Relaxed surfaces of PdLa7Ta7MoO32 (P1)

Miller indices refer to the conventional cell with roughly a = 11.3 Å, b = 7.5 Å, c = 7.8 Å, alpha = 90.0°, beta = 90.0°, gamma = 89.6°. A slab's termination, or an adsorbate's site, needn't be the most stable one. Unless it was free, the lattice is the bulk crystal's, which may come from another functional.

A (001) slab (14 La, 2 Mo, 64 O, 2 Pd and 14 Ta atoms), relaxed in r2SCAN with the first 38 atoms held:
96
Lattice="7.4414 0 0 -0.0914 11.3531 0 0 0 29.6795" pbc="T T F"
Ta 0.088 2.677 11.926
O 6.995 0.773 12.021
O 4.142 0.854 12.054
Mo 3.732 2.714 12.115
O 5.538 3.183 12.351
O 5.516 8.993 13.49
O 4.115 6.499 13.568
O 6.907 6.511 13.61
Ta 3.625 8.4 13.736
O 3.289 2.896 13.844
Ta -0.031 8.413 13.756
La 5.607 0.036 13.895
O 0.398 2.934 13.859
La 1.778 5.215 13.874
O 1.794 7.69 14.01
O 0.486 10.265 14.154
O 3.115 10.255 14.153
O 5.55 3.558 15.526
O 6.85 1.036 15.628
O 4.283 1.069 15.595
La 5.519 6.029 15.711
O 4.072 8.177 15.702
O 6.955 8.205 15.706
Pd 1.804 10.463 15.75
Ta 7.405 2.835 15.792
O 3.272 4.821 15.838
O 0.388 4.859 15.83
Ta 3.723 2.822 15.978
O 1.831 2.59 16.266
O 1.795 7.899 17.4
O 0.469 10.421 17.362
O 3.14 10.425 17.363
La 5.592 0.394 17.617
La 1.797 5.504 17.634
Ta 3.677 8.525 17.565
Ta 7.351 8.539 17.572
O 4.162 2.587 17.802
O 6.983 2.639 17.753
O 0.439 1.276 7.609
O 3.235 1.282 7.591
O 5.526 2.833 7.761
O 0.005 4.844 7.953
O 3.639 4.835 8.043
La 5.511 6.363 7.988
O 4.08 8.268 7.994
O 6.921 8.304 7.976
Ta 7.38 2.929 8.282
Ta 3.654 2.911 8.378
Pd 1.856 0.224 8.601
O 1.797 3.275 8.99
La 1.787 5.58 9.612
O 1.777 8.063 9.629
Ta 3.664 8.614 9.723
Ta 7.334 8.632 9.705
O 0.366 10.579 9.736
O 3.181 10.582 9.741
La 5.567 0.314 9.965
O 4.188 2.462 10.108
O 6.87 2.518 10.058
O 4.112 6.73 10.145
O 6.883 6.722 10.081
O 5.498 9.298 10.218
O 3.234 4.415 11.627
O 1.888 2.062 11.688
O 0.477 4.553 11.659
La 5.563 5.719 11.766
O 0.292 8.802 11.918
O 3.274 8.823 11.916
La 1.764 10.851 11.879
O 5.514 9.245 17.913
O 6.884 6.726 18.044
O 4.124 6.715 18.071
La 1.788 11.064 19.202
O 1.899 2.118 19.345
O 3.208 4.455 19.537
O 0.493 4.598 19.515
O 0.404 8.985 19.58
O 3.184 8.991 19.566
Ta 0.017 2.7 19.712
O 7.007 0.73 19.801
O 4.157 0.792 19.81
Mo 3.699 2.69 19.856
La 5.53 5.804 19.874
O 5.534 3.195 20.081
O 5.524 8.122 20.743
Ta -0.027 8.415 21.306
Ta 3.624 8.404 21.278
La 1.706 4.95 21.521
O 3.643 6.457 21.451
O 7.355 6.475 21.546
O 3.348 2.777 21.58
O 0.386 2.933 21.554
La 5.639 0.268 21.691
O 1.801 8.381 21.936
O 4.09 9.969 22.203
O 6.962 9.959 22.254

A (100) slab (14 La, 2 Mo, 64 O, 2 Pd and 14 Ta atoms), relaxed in r2SCAN with the first 28 atoms held:
96
Lattice="7.7056 0 0 -0.0057 14.8828 0 0 0 26.9929" pbc="T T F"
O 7.016 5.467 11.519
O 7.013 12.909 11.519
O 3.174 0.371 12.535
O 3.206 3.124 12.536
O 3.171 7.813 12.535
O 3.204 10.565 12.536
O 6.625 0.354 12.7
O 6.581 3.146 12.712
O 6.622 7.795 12.7
O 6.578 10.588 12.712
La 1.022 1.743 13.169
La 1.019 9.184 13.169
La 4.86 1.698 13.559
La 4.857 9.139 13.559
La 2.947 5.466 13.684
La 2.944 12.907 13.684
La 6.894 5.484 13.994
La 6.891 12.925 13.994
O 1.146 6.874 14.339
O 1.143 14.315 14.339
O 1.156 3.99 14.377
O 1.153 11.431 14.377
O 4.796 6.77 14.639
O 4.793 14.211 14.639
O 4.754 4.038 14.765
O 4.751 11.48 14.765
O 0.851 1.712 15.642
O 0.848 9.153 15.642
La 4.983 5.347 8.573
La 4.982 13.017 8.571
O 2.732 4.364 8.844
Pd 1.004 5.602 8.767
O 2.414 7.058 8.771
O 2.407 11.31 8.775
Pd 1.001 12.766 8.763
O 2.732 14.005 8.836
O 7.194 6.968 8.867
La 0.955 9.198 8.886
O 7.194 11.401 8.872
O 7.066 4.315 8.968
O 7.062 14.056 8.955
O 3.258 1.746 10.04
O 3.123 9.188 10.097
O 6.416 1.745 10.302
O 4.878 6.923 10.328
O 6.556 9.188 10.285
O 4.877 11.455 10.322
O 4.877 4.014 10.406
O 4.876 14.36 10.406
Ta 2.902 3.531 10.633
Ta 2.9 14.84 10.619
Ta 2.963 7.302 10.714
Ta 2.967 11.069 10.725
Ta 6.805 3.553 10.801
Ta 6.812 14.821 10.781
O 1.015 0.302 10.931
Ta 6.79 7.282 10.863
Ta 6.78 11.087 10.881
O 1.01 3.19 10.963
O 0.999 7.791 10.954
O 0.996 10.59 10.976
O 2.684 5.479 11.285
O 2.683 12.896 11.284
O 5.457 9.183 15.904
O 5.403 1.697 16.054
Ta 1.278 3.62 16.349
O 6.926 6.795 16.267
O 6.926 11.486 16.321
Ta 1.185 14.656 16.34
Ta 1.128 7.337 16.441
O 3.091 7.766 16.434
Ta 1.29 10.938 16.448
O 6.922 14.404 16.413
O 3.076 0.339 16.479
O 3.117 3.095 16.518
O 6.886 3.871 16.459
O 3.13 10.483 16.515
O 1.689 12.87 16.536
Ta 4.937 14.595 16.537
Mo 5.027 3.758 16.573
O 1.663 5.429 16.551
Ta 5.066 7.383 16.585
Mo 5.188 11.046 16.601
O 4.646 5.405 17.033
O 4.628 12.805 17.038
La 6.901 1.684 18.132
O 1.101 0.33 18.21
O 1.089 3.07 18.207
O 1.137 7.723 18.223
O 1.126 10.55 18.22
O 5.028 10.512 18.262
O 4.984 0.336 18.408
O 4.981 3.102 18.351
O 4.907 7.781 18.367
La 3.041 1.686 18.5
La 2.982 9.1 18.579

A (10-1) slab (14 La, 2 Mo, 64 O, 2 Pd and 14 Ta atoms), relaxed in r2SCAN with the first 37 atoms held:
96
Lattice="7.4414 0 0 -0.0944 13.758 0 0 0 28.7029" pbc="T T F"
Ta 0.086 3.856 12.039
La 1.791 7.353 11.993
La 5.604 0.565 12.191
Mo 3.729 3.781 12.217
O 5.535 4.037 12.674
O 6.886 8.174 12.827
O 3.219 5.441 12.872
O 4.133 8.154 12.855
O 0.488 5.521 12.98
O 1.789 9.469 13.14
Pd 1.799 12.517 13.209
La 5.56 6.377 13.641
Ta 3.671 9.895 13.628
Ta 7.346 9.903 13.641
O 0.395 2.986 13.785
O 3.286 2.963 13.751
O 6.847 0.423 14.188
O 4.28 0.469 14.179
O 5.509 10.287 14.3
O 0.463 11.58 14.521
O 3.135 11.582 14.524
La 1.775 4.867 15.075
Ta 7.402 1.822 15.331
O 0.297 8.978 15.43
O 3.277 8.991 15.434
Ta 3.72 1.706 15.478
O 5.547 2.569 15.515
O 4.112 6.103 15.54
La 5.495 12.535 15.475
O 1.828 1.353 15.586
O 6.905 6.089 15.582
O 3.269 3.44 16.481
O 0.385 3.476 16.496
O 1.791 6.841 16.574
La 1.77 10.697 16.607
Ta 3.622 7.584 16.744
Ta -0.034 7.583 16.768
O 4.125 4.644 7.852
O 6.972 4.6 7.928
O 1.814 6.187 8.462
O 5.547 6.886 8.731
Ta 3.732 6.066 8.991
Ta 7.354 6.093 8.976
La 1.817 9.458 8.968
La 5.508 3.269 9.055
O 7.08 10.436 9.179
O 3.959 10.456 9.172
O 0.347 13.437 9.222
O 3.255 13.478 9.232
O 0.36 7.787 10.019
O 3.282 7.772 10.015
Ta -0.063 11.987 10.3
Ta 3.654 12.011 10.294
O 4.108 4.988 10.437
O 1.8 11.254 10.358
O 7.006 5.08 10.496
La 1.854 0.99 10.557
La 5.521 9.046 10.637
O 5.517 12.571 10.562
O 6.946 2.352 10.919
O 4.138 2.378 11.023
O 1.885 3.563 11.44
O 0.445 13.248 11.835
O 3.138 13.248 11.829
O 4.081 10.625 11.882
O 6.945 10.635 11.89
O 7.069 0.573 16.833
O 4.052 0.543 16.873
O 5.517 8.153 16.945
La 5.515 4.417 16.998
O 6.889 11.573 17.194
O 4.106 11.624 17.366
O 1.793 12.709 18.073
O 4.024 6.118 18.182
O 6.985 6.159 18.199
O 3.147 8.836 18.168
O 0.405 8.886 18.175
La 1.757 2.718 18.438
Ta 7.347 13.093 18.533
La 5.642 10.196 18.655
Mo 3.603 12.995 18.7
O 5.418 13.576 18.845
O 4.016 3.583 19.236
O 6.939 3.628 19.17
O 3.253 0.831 19.48
O 0.343 0.965 19.493
Pd 1.778 8.08 19.485
La 5.55 1.931 19.837
O 7.019 11.739 19.757
Ta 3.691 5.522 19.898
Ta 7.312 5.553 19.912
O 1.763 4.818 19.962
O 3.767 11.823 19.954
O 0.359 7.184 20.603
O 3.177 7.151 20.583
O 5.5 5.412 20.672
